Relaxed structures from a DFT study of an adatom of S on free-standing monolayer WS2 (2H) under 4% biaxial tension

They can include metastable forms and reference structures, such as a clean host or a free molecule. Learned potentials proposed many of the starting structures, and made any amorphous part.

A slab (S73W36, charge +2), relaxed in r2SCAN+rVV10:
109
Lattice="19.7807 0 0 -9.8903 17.1306 0 0 0 19" pbc="T T F"
S 0.014 1.928 7.043
S 16.486 1.928 7.043
S 6.586 13.312 7.043
S 9.913 13.312 7.043
S -8.213 16.177 7.043
S 4.931 16.177 7.043
S 3.307 1.909 7.061
S 6.602 1.907 7.064
S 9.897 1.907 7.064
S 13.192 1.909 7.061
S -1.641 4.767 7.065
S 1.658 4.769 7.062
S 4.953 4.763 7.064
S 8.25 4.762 7.065
S 11.546 4.763 7.064
S 14.841 4.769 7.062
S -3.289 7.619 7.067
S 0.008 7.619 7.067
S 3.304 7.618 7.066
S 6.601 7.616 7.064
S 9.899 7.616 7.064
S 13.196 7.618 7.066
S -4.936 10.472 7.067
S -1.641 10.472 7.069
S 1.654 10.472 7.067
S 4.948 10.468 7.062
S 8.25 10.469 7.061
S 11.551 10.467 7.062
S -6.582 13.325 7.065
S -3.288 13.327 7.067
S 0.006 13.327 7.067
S 3.301 13.325 7.065
S -4.931 16.181 7.062
S -1.641 16.182 7.067
S 1.649 16.181 7.062
S 8.25 16.183 7.091
W 0.049 0.028 8.552
W 3.309 0 8.577
W 6.602 0.004 8.584
W 9.898 0.004 8.584
W 13.19 0 8.577
W 16.45 0.028 8.552
W -1.641 2.856 8.575
W 1.655 2.865 8.577
W 4.955 2.86 8.582
W 8.25 2.859 8.583
W 11.545 2.86 8.582
W 14.844 2.865 8.577
W -3.29 5.715 8.584
W 0.009 5.715 8.584
W 3.305 5.714 8.584
W 6.601 5.714 8.583
W 9.898 5.714 8.583
W 13.194 5.714 8.584
W -4.937 8.569 8.586
W -1.641 8.569 8.587
W 1.656 8.569 8.586
W 4.953 8.569 8.584
W 8.25 8.567 8.581
W 11.546 8.569 8.584
W -6.585 11.422 8.584
W -3.289 11.424 8.587
W 0.008 11.424 8.587
W 3.304 11.422 8.584
W 6.596 11.422 8.577
W 9.904 11.422 8.577
W 8.25 14.232 8.552
W -8.237 14.281 8.575
W -4.936 14.28 8.584
W -1.641 14.279 8.586
W 1.654 14.28 8.584
W 4.956 14.281 8.575
S 8.25 16.183 10.035
S 0.012 1.902 10.093
S 3.304 1.907 10.096
S 6.601 1.908 10.102
S 9.898 1.908 10.102
S 13.196 1.907 10.096
S 16.488 1.902 10.093
S -1.641 4.756 10.098
S 1.656 4.762 10.102
S 4.953 4.762 10.102
S 8.25 4.762 10.102
S 11.546 4.762 10.102
S 14.843 4.762 10.102
S -3.289 7.616 10.105
S 0.008 7.616 10.105
S 3.305 7.617 10.103
S 6.602 7.617 10.102
S 9.897 7.617 10.102
S 13.194 7.617 10.103
S -4.939 10.473 10.105
S -1.641 10.472 10.106
S 1.657 10.473 10.105
S 4.953 10.472 10.102
S 8.25 10.473 10.096
S 11.546 10.472 10.102
S -6.591 13.331 10.098
S -3.29 13.328 10.105
S 0.009 13.328 10.105
S 3.31 13.331 10.098
S 6.608 13.327 10.093
S 9.892 13.327 10.092
S -8.237 16.189 10.093
S -4.937 16.183 10.102
S -1.641 16.183 10.103
S 1.656 16.183 10.102
S 4.956 16.189 10.093
S 8.249 16.182 11.957

A slab (S73W36, charge +2), relaxed in r2SCAN+rVV10:
109
Lattice="19.7807 0 0 -9.8903 17.1306 0 0 0 19" pbc="T T F"
S 6.57 1.896 7.548
S 9.89 1.897 7.524
S 13.21 1.896 7.548
S 4.942 4.729 7.526
S 8.238 4.732 7.5
S 11.542 4.732 7.5
S 14.838 4.729 7.526
S -3.297 7.633 7.474
S 0 7.628 7.502
S 3.296 7.633 7.474
S 6.591 7.589 7.468
S 9.89 7.581 7.465
S 13.189 7.589 7.468
S 8.236 10.44 7.454
S 11.544 10.44 7.454
S -4.934 10.468 7.46
S -1.645 10.49 7.475
S 1.645 10.49 7.475
S 4.934 10.468 7.46
S -6.567 13.307 7.485
S -3.295 13.344 7.496
S 0 13.348 7.497
S 3.294 13.344 7.496
S 6.567 13.307 7.485
S 9.89 13.293 7.485
S -1.659 16.194 7.526
S 1.658 16.194 7.526
S 3.245 1.91 7.635
S 16.535 1.909 7.634
S -1.645 4.774 7.576
S 1.645 4.774 7.576
S -8.258 16.168 7.629
S -4.98 16.203 7.571
S 4.979 16.203 7.571
S 8.258 16.168 7.629
S 0 1.837 7.959
W 9.89 -0.001 9.045
W 8.24 2.85 9.043
W 11.54 2.85 9.043
W 6.599 5.707 9.014
W 9.89 5.696 9.006
W 13.181 5.707 9.014
W -3.326 5.769 9.028
W 3.326 5.769 9.028
W 8.242 8.544 8.978
W 11.538 8.544 8.978
W -1.655 8.599 9.001
W 1.654 8.599 9.001
W 4.952 8.574 8.983
W 14.828 8.574 8.983
W -3.296 11.427 8.996
W 0 11.437 9.002
W 3.296 11.427 8.995
W 6.586 11.389 8.981
W 9.89 11.372 8.977
W 13.195 11.389 8.981
W 8.213 14.185 9.027
W 11.567 14.184 9.027
W -4.939 14.258 9.034
W -1.648 14.28 9.026
W 1.648 14.28 9.026
W 4.939 14.258 9.034
W 6.594 -0.001 9.066
W 13.187 -0.001 9.066
W 4.943 2.851 9.09
W 14.837 2.851 9.09
W 0 5.774 9.069
W -6.605 17.109 9.147
W 6.604 17.109 9.147
W -1.706 2.99 9.21
W 1.705 2.99 9.21
W 9.89 16.906 9.289
S 8.247 4.767 10.541
S 11.533 4.767 10.541
S 6.6 7.621 10.511
S 9.89 7.607 10.507
S 13.18 7.621 10.511
S -3.32 7.677 10.525
S 0 7.694 10.542
S 3.32 7.677 10.525
S 8.24 10.433 10.498
S 11.54 10.433 10.498
S -4.946 10.461 10.508
S -1.651 10.491 10.52
S 1.651 10.491 10.52
S 4.945 10.461 10.508
S -6.566 13.242 10.536
S 6.565 13.242 10.536
S 9.89 13.223 10.528
S -3.29 13.307 10.539
S 0 13.322 10.538
S 3.289 13.307 10.539
S 6.611 1.905 10.586
S 9.89 1.904 10.562
S 13.169 1.905 10.586
S 4.967 4.795 10.561
S 14.813 4.795 10.561
S -1.733 4.96 10.615
S 1.733 4.96 10.615
S -8.145 15.942 10.642
S 8.144 15.942 10.642
S -4.917 16.142 10.596
S 4.917 16.142 10.596
S -1.64 16.168 10.565
S 1.64 16.168 10.565
S 3.322 1.916 10.661
S 16.457 1.916 10.661
S 0 2.739 10.989
S 0.001 0.823 11.546

A slab (S73W36, charge +2, net moment 2 μB), relaxed in r2SCAN+rVV10:
109
Lattice="19.7807 0 0 -9.8903 17.1306 0 0 0 19" pbc="T T F"
S 8.239 4.734 7.544
S 11.542 4.734 7.544
S -3.297 7.626 7.521
S 0 7.622 7.547
S 3.298 7.626 7.521
S 6.592 7.589 7.513
S 9.891 7.581 7.508
S 13.189 7.589 7.513
S 8.237 10.439 7.497
S 11.544 10.439 7.497
S -4.935 10.467 7.505
S -1.645 10.485 7.519
S 1.646 10.485 7.519
S 4.936 10.467 7.505
S -6.573 13.308 7.529
S -3.295 13.342 7.54
S 0 13.345 7.54
S 3.295 13.342 7.541
S 6.573 13.308 7.53
S 9.89 13.293 7.524
S 6.571 1.9 7.592
S 9.891 1.898 7.568
S 13.21 1.9 7.592
S 4.943 4.731 7.573
S 14.838 4.731 7.573
S -1.646 4.759 7.631
S 1.647 4.759 7.631
S -4.974 16.202 7.613
S -1.656 16.194 7.568
S 1.657 16.194 7.568
S 4.975 16.202 7.614
S 3.242 1.919 7.684
S 16.539 1.918 7.684
S -8.25 16.165 7.651
S 8.25 16.165 7.651
S 0 1.843 7.962
W 8.243 8.544 9.024
W 11.538 8.544 9.024
W -1.654 8.595 9.049
W 1.654 8.595 9.049
W 4.954 8.572 9.031
W 14.827 8.572 9.031
W -3.296 11.424 9.041
W 0 11.433 9.046
W 3.297 11.424 9.041
W 6.589 11.39 9.028
W 9.891 11.372 9.022
W 13.193 11.39 9.028
W 6.596 0.001 9.111
W 9.891 -0.001 9.09
W 13.185 0.001 9.111
W 4.946 2.856 9.139
W 8.241 2.852 9.089
W 11.54 2.853 9.089
W 14.835 2.856 9.139
W 6.602 5.707 9.062
W 9.891 5.697 9.052
W 13.18 5.707 9.062
W -3.327 5.765 9.081
W 0 5.772 9.119
W 3.328 5.765 9.081
W 8.224 14.187 9.074
W 11.558 14.187 9.074
W -4.939 14.259 9.079
W -1.648 14.28 9.07
W 1.648 14.28 9.071
W 4.939 14.259 9.08
W -6.601 17.12 9.182
W 6.601 17.12 9.183
W -1.685 2.973 9.264
W 1.685 2.974 9.264
W 9.891 16.91 9.294
S 8.242 10.432 10.545
S 11.539 10.432 10.545
S 6.614 1.906 10.634
S 9.891 1.904 10.61
S 13.168 1.906 10.634
S 4.971 4.798 10.613
S 8.249 4.768 10.59
S 11.532 4.768 10.59
S 14.81 4.798 10.613
S 6.602 7.622 10.56
S 9.891 7.608 10.554
S 13.179 7.622 10.56
S -3.32 7.676 10.576
S 0 7.692 10.594
S 3.32 7.676 10.576
S -4.946 10.461 10.555
S -1.651 10.489 10.567
S 1.651 10.489 10.567
S 4.947 10.461 10.555
S -6.57 13.245 10.58
S 6.571 13.245 10.58
S 9.891 13.22 10.577
S -3.289 13.306 10.585
S 0 13.32 10.583
S 3.289 13.306 10.585
S -4.917 16.146 10.637
S 4.918 16.146 10.638
S -1.639 16.168 10.612
S 1.64 16.168 10.613
S 3.325 1.918 10.711
S 16.456 1.918 10.711
S -1.73 4.96 10.666
S 1.73 4.96 10.667
S -8.142 15.957 10.677
S 8.143 15.957 10.677
S 0 2.777 11.1
S 0.002 0.816 11.503

A slab (S73W36, charge +2, net moment 2 μB), relaxed in r2SCAN+rVV10:
109
Lattice="19.7807 0 0 -9.8903 17.1306 0 0 0 19" pbc="T T F"
S 0.01 1.915 7.041
S 16.475 1.92 7.037
S 8.242 4.757 7.048
S 4.945 10.466 7.048
S 8.243 10.463 7.049
S 11.541 10.467 7.049
S 6.579 13.312 7.041
S 9.906 13.308 7.038
S -8.23 16.181 7.045
S -1.646 16.176 7.049
S 4.932 16.178 7.047
S 3.302 1.906 7.055
S 6.596 1.904 7.052
S 9.891 1.903 7.051
S 13.182 1.905 7.052
S -1.648 4.753 7.055
S 1.652 4.765 7.053
S 4.949 4.761 7.051
S 11.536 4.762 7.05
S 14.835 4.763 7.051
S -3.296 7.615 7.051
S 0.002 7.615 7.051
S 3.298 7.616 7.05
S 6.593 7.613 7.05
S 9.892 7.611 7.05
S 13.187 7.614 7.051
S -4.943 10.471 7.052
S -1.648 10.468 7.051
S 1.648 10.471 7.053
S -6.594 13.324 7.054
S -3.296 13.325 7.052
S 0.002 13.324 7.053
S 3.295 13.323 7.053
S -4.937 16.179 7.052
S 1.644 16.18 7.05
S 8.241 16.176 7.104
W 0.045 0.033 8.568
W 6.601 -0.002 8.572
W 9.887 -0.001 8.572
W 16.44 0.039 8.565
W 18.131 2.842 8.571
W 1.652 2.859 8.573
W 4.951 2.862 8.572
W 8.243 2.856 8.572
W 11.536 2.862 8.571
W 14.83 2.859 8.572
W -3.298 5.715 8.572
W 0.004 5.715 8.572
W 3.298 5.714 8.572
W 6.597 5.71 8.571
W 9.887 5.708 8.571
W 13.189 5.711 8.572
W -1.647 8.564 8.572
W 1.651 8.565 8.573
W 4.946 8.567 8.572
W 8.245 8.561 8.571
W 11.539 8.568 8.572
W 14.833 8.564 8.573
W -6.592 11.418 8.573
W -3.295 11.422 8.573
W -0.002 11.42 8.573
W 3.3 11.418 8.573
W 6.591 11.416 8.57
W 9.892 11.413 8.571
W 8.247 14.213 8.56
W -4.942 14.279 8.573
W -1.648 14.275 8.573
W 1.648 14.28 8.574
W 4.94 14.272 8.576
W 11.535 14.275 8.573
W -6.59 17.127 8.573
W 3.294 17.127 8.572
S 8.225 16.147 10.03
S 0.008 1.909 10.098
S 3.303 1.905 10.091
S 6.597 1.904 10.092
S 9.891 1.903 10.092
S 13.181 1.905 10.091
S 16.476 1.91 10.099
S -1.648 4.749 10.089
S 1.652 4.766 10.092
S 4.949 4.762 10.093
S 8.242 4.757 10.095
S 11.536 4.762 10.093
S 14.835 4.763 10.092
S -3.296 7.615 10.094
S 0.002 7.615 10.094
S 3.299 7.617 10.094
S 6.594 7.614 10.092
S 9.892 7.612 10.092
S 13.186 7.614 10.092
S -4.943 10.47 10.094
S -1.649 10.467 10.095
S 1.649 10.471 10.093
S 4.947 10.466 10.095
S 8.241 10.462 10.092
S 11.539 10.466 10.094
S -6.597 13.325 10.093
S -3.296 13.324 10.095
S 0.002 13.323 10.094
S 3.295 13.321 10.096
S 6.591 13.312 10.098
S 9.892 13.313 10.099
S -8.233 16.183 10.096
S -4.937 16.18 10.093
S -1.646 16.177 10.096
S 1.643 16.181 10.095
S 4.936 16.182 10.097
S 8.225 16.15 11.963

A slab (S73W36, charge +1, net moment 1 μB), relaxed in r2SCAN+rVV10:
109
Lattice="19.7807 0 0 -9.8903 17.1306 0 0 0 19" pbc="T T F"
S 6.57 1.897 7.547
S 9.89 1.897 7.523
S 13.21 1.897 7.547
S 4.943 4.73 7.525
S 8.239 4.733 7.5
S 11.542 4.733 7.5
S 14.838 4.73 7.525
S -3.296 7.633 7.474
S 0 7.628 7.501
S 3.297 7.633 7.474
S 6.592 7.589 7.469
S 9.891 7.582 7.466
S 13.189 7.59 7.469
S 8.236 10.44 7.454
S 11.545 10.44 7.455
S -4.934 10.468 7.46
S -1.645 10.49 7.474
S 1.645 10.49 7.474
S 4.934 10.468 7.46
S -6.568 13.307 7.485
S -3.295 13.344 7.496
S 0 13.348 7.496
S 3.295 13.344 7.495
S 6.568 13.307 7.484
S 9.89 13.293 7.485
S -1.659 16.194 7.525
S 1.659 16.194 7.524
S 3.245 1.91 7.635
S 16.536 1.91 7.635
S -1.645 4.773 7.574
S 1.645 4.773 7.574
S -8.258 16.169 7.628
S -4.98 16.203 7.57
S 4.98 16.203 7.57
S 8.259 16.169 7.627
S 0 1.837 7.952
W 9.89 -0.001 9.045
W 8.24 2.85 9.044
W 11.54 2.85 9.044
W 6.6 5.707 9.016
W 9.89 5.696 9.008
W 13.181 5.707 9.016
W -3.325 5.769 9.029
W 3.325 5.769 9.029
W 8.242 8.544 8.981
W 11.539 8.544 8.981
W -4.952 8.574 8.985
W -1.654 8.599 9.002
W 1.654 8.599 9.002
W 4.952 8.574 8.985
W -3.295 11.427 8.997
W 0 11.437 9.002
W 3.296 11.427 8.997
W 6.586 11.39 8.983
W 9.89 11.372 8.979
W 13.195 11.39 8.984
W 8.214 14.185 9.029
W 11.567 14.185 9.03
W -4.939 14.259 9.036
W -1.648 14.281 9.027
W 1.648 14.281 9.027
W 4.939 14.259 9.035
W 6.594 -0.001 9.067
W 13.187 -0.001 9.066
W 4.944 2.852 9.091
W 14.837 2.852 9.091
W 0 5.775 9.07
W -6.604 17.11 9.149
W 6.604 17.11 9.148
W -1.706 2.99 9.211
W 1.705 2.99 9.211
W 9.891 16.904 9.291
S 8.248 4.766 10.544
S 11.533 4.766 10.544
S 6.599 7.621 10.514
S 9.89 7.607 10.51
S 13.182 7.621 10.514
S -3.319 7.677 10.528
S 0 7.694 10.545
S 3.319 7.677 10.528
S 8.24 10.433 10.501
S 11.541 10.434 10.501
S -4.945 10.461 10.511
S -1.651 10.492 10.523
S 1.651 10.492 10.523
S 4.945 10.461 10.511
S -6.565 13.243 10.539
S 6.565 13.243 10.539
S 9.89 13.223 10.531
S -3.289 13.308 10.542
S 0 13.323 10.54
S 3.289 13.308 10.542
S 6.611 1.904 10.588
S 9.89 1.903 10.564
S 13.169 1.904 10.588
S 4.967 4.795 10.563
S 14.814 4.795 10.563
S -1.732 4.96 10.617
S 1.732 4.961 10.617
S -8.143 15.942 10.645
S 8.143 15.942 10.645
S -4.916 16.142 10.6
S 4.916 16.142 10.599
S -1.64 16.169 10.568
S 1.64 16.169 10.567
S 3.323 1.916 10.664
S 16.457 1.916 10.664
S 0 2.745 10.99
S 0.001 0.826 11.546

A slab (S73W36, charge +1, net moment 1 μB), relaxed in r2SCAN+rVV10:
109
Lattice="19.7807 0 0 -9.8903 17.1306 0 0 0 19" pbc="T T F"
S 0.005 1.923 7.043
S 16.478 1.923 7.042
S 6.579 13.308 7.041
S 9.906 13.308 7.042
S -8.221 16.173 7.042
S 4.924 16.173 7.042
S 3.3 1.905 7.06
S 6.595 1.903 7.062
S 9.889 1.903 7.062
S 13.185 1.904 7.059
S -1.648 4.762 7.063
S 1.65 4.764 7.06
S 4.946 4.759 7.062
S 8.242 4.758 7.063
S 11.538 4.759 7.062
S 14.834 4.765 7.06
S -3.296 7.615 7.065
S 0 7.615 7.065
S 3.296 7.614 7.064
S 6.593 7.612 7.062
S 9.891 7.612 7.062
S 13.188 7.614 7.064
S -4.943 10.467 7.065
S -1.648 10.468 7.067
S 1.647 10.467 7.065
S 4.94 10.463 7.06
S 8.243 10.465 7.06
S 11.544 10.464 7.06
S -6.59 13.321 7.063
S -3.295 13.322 7.065
S -0.001 13.322 7.065
S 3.293 13.321 7.062
S -4.938 16.176 7.06
S -1.648 16.177 7.064
S 1.642 16.176 7.06
S 8.242 16.178 7.085
W 0.04 0.022 8.553
W 6.594 0 8.583
W 9.89 -0.001 8.583
W 16.444 0.022 8.553
W 1.647 2.86 8.577
W 4.947 2.856 8.581
W 8.242 2.854 8.583
W 11.537 2.855 8.581
W 14.837 2.861 8.577
W 18.132 2.852 8.576
W -3.298 5.711 8.583
W 0.002 5.711 8.583
W 3.298 5.71 8.583
W 6.594 5.71 8.583
W 9.891 5.71 8.583
W 13.187 5.71 8.583
W -4.945 8.565 8.586
W -1.648 8.564 8.587
W 1.648 8.565 8.586
W 4.946 8.564 8.583
W 8.242 8.563 8.581
W 11.539 8.564 8.584
W -6.593 11.418 8.584
W -3.297 11.42 8.586
W 0 11.42 8.586
W 3.296 11.418 8.583
W 6.588 11.418 8.576
W 9.896 11.418 8.577
W 8.242 14.229 8.553
W -8.244 14.277 8.575
W -4.943 14.275 8.583
W -1.648 14.274 8.585
W 1.647 14.275 8.583
W 4.948 14.276 8.574
W -6.589 17.126 8.577
W 3.292 17.126 8.577
S 8.24 16.177 10.032
S 0.004 1.899 10.095
S 3.296 1.902 10.097
S 6.593 1.903 10.103
S 9.891 1.903 10.103
S 13.188 1.902 10.097
S 16.48 1.898 10.094
S -1.648 4.752 10.1
S 1.649 4.758 10.103
S 4.946 4.757 10.103
S 8.242 4.758 10.103
S 11.539 4.757 10.103
S 14.835 4.758 10.103
S -3.297 7.612 10.106
S 0 7.612 10.106
S 3.298 7.613 10.104
S 6.594 7.613 10.103
S 9.89 7.613 10.103
S 13.187 7.613 10.104
S -4.946 10.469 10.106
S -1.648 10.468 10.107
S 1.65 10.469 10.106
S 4.945 10.468 10.103
S 8.242 10.47 10.097
S 11.539 10.468 10.103
S -6.598 13.326 10.099
S -3.297 13.324 10.106
S 0.001 13.324 10.106
S 3.302 13.326 10.099
S 6.599 13.322 10.094
S 9.884 13.323 10.095
S -8.243 16.184 10.094
S -4.944 16.179 10.102
S -1.648 16.179 10.104
S 1.648 16.178 10.102
S 4.947 16.183 10.094
S 8.237 16.175 11.959

A slab (S73W36), relaxed in r2SCAN+rVV10:
109
Lattice="19.7807 0 0 -9.8903 17.1306 0 0 0 19" pbc="T T F"
S 0.006 1.922 7.038
S 16.479 1.922 7.039
S 6.58 13.309 7.038
S 9.905 13.309 7.038
S -8.222 16.173 7.038
S 4.926 16.174 7.039
S 3.3 1.904 7.054
S 6.595 1.903 7.055
S 9.89 1.903 7.055
S 13.185 1.904 7.054
S -1.648 4.762 7.057
S 1.65 4.765 7.054
S 4.946 4.759 7.055
S 8.242 4.758 7.056
S 11.538 4.759 7.055
S 14.834 4.764 7.054
S -3.296 7.615 7.058
S 0 7.615 7.058
S 3.296 7.614 7.057
S 6.593 7.612 7.055
S 9.891 7.612 7.055
S 13.188 7.614 7.057
S -4.943 10.468 7.058
S -1.648 10.468 7.059
S 1.647 10.468 7.058
S 4.941 10.464 7.054
S 8.242 10.465 7.054
S 11.544 10.464 7.054
S -6.59 13.321 7.056
S -3.295 13.322 7.058
S -0.001 13.322 7.058
S 3.294 13.322 7.057
S -4.938 16.176 7.054
S -1.648 16.177 7.057
S 1.642 16.177 7.054
S 8.242 16.179 7.081
W 0.04 0.023 8.554
W 6.595 0 8.578
W 9.89 0 8.578
W 16.444 0.023 8.555
W -1.648 2.853 8.572
W 1.647 2.861 8.573
W 4.947 2.855 8.576
W 8.242 2.854 8.578
W 11.537 2.856 8.577
W 14.837 2.861 8.573
W -3.298 5.712 8.579
W 0.002 5.712 8.579
W 3.298 5.71 8.578
W 6.594 5.71 8.578
W 9.891 5.71 8.578
W 13.187 5.71 8.578
W -4.944 8.565 8.58
W -1.648 8.565 8.581
W 1.648 8.565 8.58
W 4.945 8.564 8.578
W 8.242 8.563 8.576
W 11.539 8.564 8.578
W -6.592 11.418 8.579
W -3.297 11.42 8.581
W 0 11.42 8.581
W 3.296 11.418 8.579
W 6.588 11.418 8.573
W 9.897 11.418 8.573
W 8.243 14.229 8.554
W -8.243 14.276 8.572
W -4.942 14.275 8.579
W -1.648 14.274 8.581
W 1.646 14.275 8.579
W 4.947 14.276 8.572
W -6.588 17.126 8.573
W 3.292 17.126 8.573
S 8.243 16.179 10.029
S 0.005 1.901 10.093
S 3.297 1.903 10.095
S 6.594 1.904 10.1
S 9.891 1.904 10.1
S 13.188 1.903 10.095
S 16.48 1.902 10.094
S -1.648 4.755 10.097
S 1.65 4.759 10.1
S 4.946 4.758 10.1
S 8.242 4.758 10.1
S 11.539 4.758 10.1
S 14.835 4.759 10.1
S -3.296 7.613 10.103
S 0 7.613 10.103
S 3.298 7.613 10.101
S 6.594 7.613 10.1
S 9.89 7.613 10.1
S 13.187 7.613 10.101
S -4.945 10.468 10.103
S -1.648 10.468 10.103
S 1.649 10.468 10.103
S 4.945 10.467 10.1
S 8.242 10.469 10.095
S 11.54 10.467 10.1
S -6.596 13.325 10.097
S -3.297 13.324 10.103
S 0.001 13.324 10.103
S 3.3 13.325 10.098
S 6.598 13.32 10.093
S 9.887 13.32 10.093
S -8.241 16.183 10.093
S -4.943 16.179 10.1
S -1.648 16.179 10.101
S 1.647 16.179 10.1
S 4.945 16.183 10.094
S 8.246 16.18 11.962

A slab (S73W36), relaxed in r2SCAN+rVV10:
109
Lattice="19.7807 0 0 -9.8903 17.1306 0 0 0 19" pbc="T T F"
S 6.57 1.895 7.546
S 9.891 1.895 7.522
S 13.211 1.895 7.546
S 4.943 4.727 7.524
S 8.239 4.731 7.498
S 11.542 4.731 7.498
S 14.839 4.727 7.524
S -3.296 7.63 7.472
S 0 7.624 7.5
S 3.296 7.63 7.472
S 6.592 7.587 7.467
S 9.891 7.58 7.465
S 13.189 7.587 7.467
S 8.236 10.439 7.453
S 11.545 10.439 7.453
S -4.934 10.467 7.459
S -1.644 10.488 7.472
S 1.645 10.488 7.472
S 4.934 10.467 7.459
S -6.568 13.307 7.484
S -3.295 13.343 7.494
S 0 13.347 7.494
S 3.296 13.344 7.494
S 6.569 13.307 7.484
S 9.89 13.293 7.484
S -1.659 16.193 7.523
S 1.659 16.193 7.523
S 3.244 1.908 7.636
S 16.537 1.908 7.636
S -1.644 4.768 7.572
S 1.644 4.768 7.572
S -8.259 16.169 7.626
S -4.982 16.203 7.57
S 4.982 16.203 7.57
S 8.26 16.169 7.627
S 0 1.833 7.944
W 8.241 2.848 9.044
W 11.541 2.848 9.044
W 6.6 5.704 9.016
W 9.891 5.694 9.008
W 13.181 5.704 9.016
W -3.324 5.766 9.029
W 3.324 5.766 9.029
W 8.242 8.543 8.981
W 11.539 8.543 8.981
W -1.653 8.597 9.002
W 1.654 8.597 9.002
W 4.951 8.572 8.985
W 14.83 8.572 8.985
W -3.295 11.426 8.997
W 0 11.436 9.002
W 3.295 11.426 8.997
W 6.586 11.389 8.984
W 9.891 11.371 8.98
W 13.196 11.389 8.984
W 8.214 14.185 9.031
W 11.567 14.185 9.031
W -4.938 14.258 9.036
W -1.648 14.279 9.027
W 1.648 14.279 9.027
W 4.939 14.258 9.036
W 0 17.128 9.045
W 4.945 2.85 9.092
W 14.836 2.85 9.092
W 0 5.772 9.07
W -3.297 17.127 9.067
W 3.297 17.127 9.068
W -1.705 2.987 9.213
W 1.706 2.988 9.213
W -6.604 17.109 9.151
W 6.604 17.109 9.151
W 9.891 16.901 9.296
S 8.248 4.764 10.545
S 11.533 4.764 10.545
S 6.599 7.619 10.515
S 9.891 7.605 10.511
S 13.182 7.619 10.515
S -3.318 7.674 10.529
S 0 7.692 10.547
S 3.318 7.674 10.529
S 8.24 10.432 10.502
S 11.541 10.432 10.502
S -4.944 10.459 10.511
S -1.65 10.49 10.524
S 1.651 10.49 10.524
S 4.945 10.459 10.512
S -6.564 13.242 10.541
S 6.565 13.242 10.541
S 9.891 13.223 10.533
S -3.288 13.306 10.544
S 0 13.321 10.541
S 3.289 13.306 10.544
S 6.612 1.902 10.591
S 9.891 1.901 10.566
S 13.169 1.902 10.591
S 4.967 4.793 10.565
S 14.814 4.793 10.565
S -1.731 4.958 10.62
S 1.732 4.958 10.62
S -8.141 15.941 10.65
S 8.142 15.941 10.65
S -4.915 16.141 10.604
S 4.915 16.141 10.604
S -1.64 16.167 10.57
S 1.64 16.167 10.57
S 3.325 1.914 10.669
S 16.456 1.914 10.67
S 0 2.749 10.994
S 0.002 0.828 11.547

A slab (S73W36), relaxed in HSE06:
109
Lattice="19.7116 0 0 -9.8558 17.0708 0 0 0 19" pbc="T T F"
S 0.005 1.914 7.04
S 16.422 1.913 7.039
S 6.559 13.265 7.04
S 9.868 13.265 7.04
S -8.195 16.118 7.039
S 4.911 16.118 7.039
S 3.287 1.898 7.052
S 6.572 1.897 7.052
S 9.855 1.897 7.052
S 13.139 1.898 7.052
S -1.642 4.744 7.055
S 1.644 4.748 7.051
S 4.929 4.743 7.052
S 8.214 4.742 7.052
S 11.498 4.743 7.052
S 14.783 4.748 7.051
S -3.285 7.588 7.054
S 0 7.588 7.054
S 3.285 7.588 7.054
S 6.571 7.586 7.052
S 9.857 7.586 7.052
S 13.142 7.588 7.054
S -4.926 10.432 7.054
S -1.642 10.432 7.056
S 1.642 10.432 7.054
S 4.924 10.428 7.051
S 8.214 10.43 7.052
S 11.503 10.428 7.051
S -6.568 13.276 7.055
S -3.284 13.276 7.054
S -0.001 13.276 7.054
S 3.283 13.276 7.054
S -4.922 16.12 7.051
S -1.642 16.121 7.053
S 1.637 16.12 7.051
S 8.213 16.122 7.083
W 0.038 0.021 8.553
W 6.572 0 8.57
W 9.855 0 8.57
W 16.389 0.021 8.553
W -1.643 2.842 8.567
W 4.93 2.846 8.569
W 8.213 2.845 8.569
W 11.497 2.846 8.569
W 1.642 2.851 8.567
W 14.785 2.851 8.567
W -3.286 5.692 8.571
W 0.002 5.692 8.571
W 3.286 5.691 8.57
W 6.571 5.69 8.57
W 9.856 5.69 8.57
W 13.141 5.691 8.57
W -4.927 8.536 8.572
W -1.642 8.535 8.573
W 1.642 8.536 8.572
W 4.928 8.534 8.57
W 8.213 8.534 8.569
W 11.499 8.534 8.57
W -6.569 11.378 8.571
W -3.285 11.38 8.573
W 0.001 11.38 8.573
W 3.285 11.378 8.571
W 6.565 11.378 8.567
W 9.862 11.378 8.567
W -8.215 14.227 8.567
W -4.925 14.226 8.571
W -1.642 14.225 8.572
W 1.64 14.226 8.571
W 4.93 14.227 8.567
W 8.213 14.183 8.554
W -6.565 17.066 8.567
W 3.28 17.066 8.567
S 8.213 16.123 10.026
S 0.006 1.897 10.084
S 3.286 1.897 10.083
S 6.571 1.897 10.087
S 9.856 1.897 10.087
S 13.141 1.897 10.083
S 16.421 1.897 10.084
S -1.642 4.739 10.086
S 1.644 4.744 10.088
S 4.929 4.741 10.087
S 8.213 4.742 10.087
S 11.498 4.742 10.087
S 14.783 4.744 10.088
S -3.285 7.587 10.09
S 0 7.587 10.09
S 3.286 7.587 10.088
S 6.571 7.586 10.087
S 9.856 7.587 10.087
S 13.141 7.587 10.088
S -4.927 10.432 10.09
S -1.642 10.432 10.09
S 1.643 10.432 10.09
S 4.927 10.43 10.088
S 8.213 10.432 10.084
S 11.5 10.43 10.088
S -6.572 13.279 10.086
S -3.285 13.277 10.09
S 0 13.277 10.09
S 3.288 13.278 10.086
S 6.573 13.272 10.084
S 9.854 13.272 10.085
S -8.209 16.127 10.084
S -4.925 16.122 10.088
S -1.642 16.123 10.088
S 1.64 16.122 10.088
S 4.924 16.127 10.084
S 8.214 16.125 11.961
